Relaxed surfaces of Zr4GaSb (P-6m2)

Miller indices refer to the conventional cell with roughly a = 5.0 Å, c = 5.9 Å. A slab's termination, or an adsorbate's site, needn't be the most stable one. Unless it was free, the lattice is the bulk crystal's, which may come from another functional.

A (11-20) slab (5 Ga, 5 Sb and 20 Zr atoms), relaxed in r2SCAN:
30
Lattice="5.8564 0 0 0 8.6174 0 0 0 24.9506" pbc="T T F"
Sb 2.928 2.629 7.071
Zr 0 2.979 7.55
Zr 2.928 5.581 7.53
Ga 0 5.824 7.585
Zr 1.447 8.582 7.618
Zr 4.41 8.582 7.618
Ga 0 1.489 9.948
Zr 2.928 1.51 9.913
Zr 1.439 4.324 9.944
Zr 4.417 4.324 9.944
Zr 0 7.215 10.046
Sb 2.928 7.18 9.973
Zr 1.445 0.057 12.475
Zr 4.412 0.057 12.475
Zr 0 2.893 12.475
Sb 2.928 2.9 12.475
Ga 0 5.744 12.475
Zr 2.928 5.79 12.475
Zr 0 7.215 14.905
Ga 0 1.489 15.003
Zr 2.928 1.51 15.038
Zr 1.439 4.324 15.007
Zr 4.417 4.324 15.007
Sb 2.928 7.18 14.978
Zr 1.447 8.582 17.333
Zr 4.41 8.582 17.333
Zr 0 2.979 17.401
Zr 2.928 5.581 17.42
Ga 0 5.824 17.366
Sb 2.928 2.629 17.879

A (0001) slab (3 Ga, 3 Sb and 12 Zr atoms), relaxed in r2SCAN with the first 9 atoms held:
18
Lattice="4.9753 0 0 -2.4876 4.3087 0 0 0 31.0757" pbc="T T F"
Sb 2.488 1.436 11.863
Zr 0 2.872 11.863
Zr 0 0 13.356
Zr 2.488 1.436 14.791
Ga 0 2.872 14.791
Zr 0 0 16.226
Sb 2.488 1.436 17.719
Zr 0 2.872 17.719
Zr 0 0 19.213
Zr 0 0 7.599
Ga 0 2.872 8.699
Zr 2.488 1.436 9.005
Zr 0 0 10.36
Ga 0 2.872 20.625
Zr 2.488 1.436 20.708
Zr 0 0 22.068
Zr 0 2.872 23.379
Sb 2.488 1.436 23.739

A (21-30) slab (7 Ga, 7 Sb and 28 Zr atoms), relaxed in r2SCAN with the first 14 atoms held:
42
Lattice="5.8564 0 0 0 13.1633 0 0 0 25.8569" pbc="T T F"
Ga 0 6.582 11.3
Zr 2.928 6.582 11.3
Zr 0 3.761 11.843
Sb 2.928 3.761 11.843
Zr 1.435 0.94 12.386
Zr 4.422 0.94 12.386
Ga 0 11.283 12.928
Zr 2.928 11.283 12.928
Zr 0 8.462 13.471
Sb 2.928 8.462 13.471
Zr 1.435 5.641 14.014
Zr 4.422 5.641 14.014
Ga 0 2.821 14.557
Zr 2.928 2.821 14.557
Zr 1.587 12.951 7.726
Zr 4.27 12.951 7.726
Zr 2.928 10.058 8.127
Ga 0 10.35 8.13
Sb 2.928 7.119 8.238
Zr 0 7.585 8.659
Zr 1.448 4.67 9.238
Zr 4.408 4.67 9.238
Ga 0 1.964 9.449
Zr 2.928 1.851 9.693
Sb 2.928 12.124 10.239
Zr 0 12.306 10.197
Zr 1.437 9.352 10.742
Zr 4.419 9.352 10.742
Zr 0 13.16 15.03
Sb 2.928 13.129 15.097
Zr 1.459 10.312 15.682
Zr 4.397 10.312 15.682
Ga 0 7.523 16.1
Zr 2.928 7.363 16.298
Zr 0 4.759 16.605
Zr 1.443 1.821 17.133
Zr 4.413 1.821 17.133
Sb 2.928 4.521 17.099
Ga 0 12.282 17.716
Zr 2.928 12.133 17.8
Zr 0 9.474 18.104
Sb 2.928 9.313 18.452

A (10-10) slab (4 Ga, 4 Sb and 16 Zr atoms), relaxed in r2SCAN with the first 12 atoms held:
24
Lattice="4.9753 0 0 0 5.8564 0 0 0 30.7986" pbc="T T F"
Zr 2.488 1.435 11.809
Zr 2.488 4.422 11.809
Ga 0 0 13.245
Zr 0 2.928 13.245
Zr 2.488 0 14.681
Sb 2.488 2.928 14.681
Zr 0 1.435 16.117
Zr 0 4.422 16.117
Ga 2.488 0 17.554
Zr 2.488 2.928 17.554
Zr 0 0 18.99
Sb 0 2.928 18.99
Zr 0 1.561 7.668
Zr 0 4.295 7.668
Ga 2.488 0 8.669
Zr 2.488 2.928 8.949
Zr 0 0 10.269
Sb 0 2.928 10.406
Zr 2.488 1.446 20.458
Zr 2.488 4.41 20.458
Ga 0 0 21.781
Zr 0 2.928 21.984
Zr 2.488 0 23.045
Sb 2.488 2.928 23.429
